Relaxed surfaces of Ga4As3N (P-43m)

Miller indices refer to the conventional cell with roughly a = 5.4 Å. A slab's termination, or an adsorbate's site, needn't be the most stable one. Unless it was free, the lattice is the bulk crystal's, which may come from another functional.

A (110) slab with H added as an adsorbate (As6Ga8HN2), relaxed in RPBE with the first 8 atoms held:
17
Lattice="5.4999 0 0 0 7.7781 0 0 0 19.9853" pbc="T T F"
As 2.927 1.781 5.705
As 2.927 5.997 5.705
Ga 1.937 3.889 6.39
Ga 1.47 0 6.545
N 0 0 7.876
Ga 4.275 1.733 7.876
As 0 3.889 7.876
Ga 4.275 6.045 7.876
Ga 1.075 0 9.69
As 2.735 1.872 9.896
Ga 1.326 3.889 9.938
As 2.735 5.906 9.896
N 5.436 3.889 11.526
Ga 4.527 2.03 11.575
Ga 4.527 5.748 11.575
As 0.336 0 12.163
H 0.55 3.889 12.358
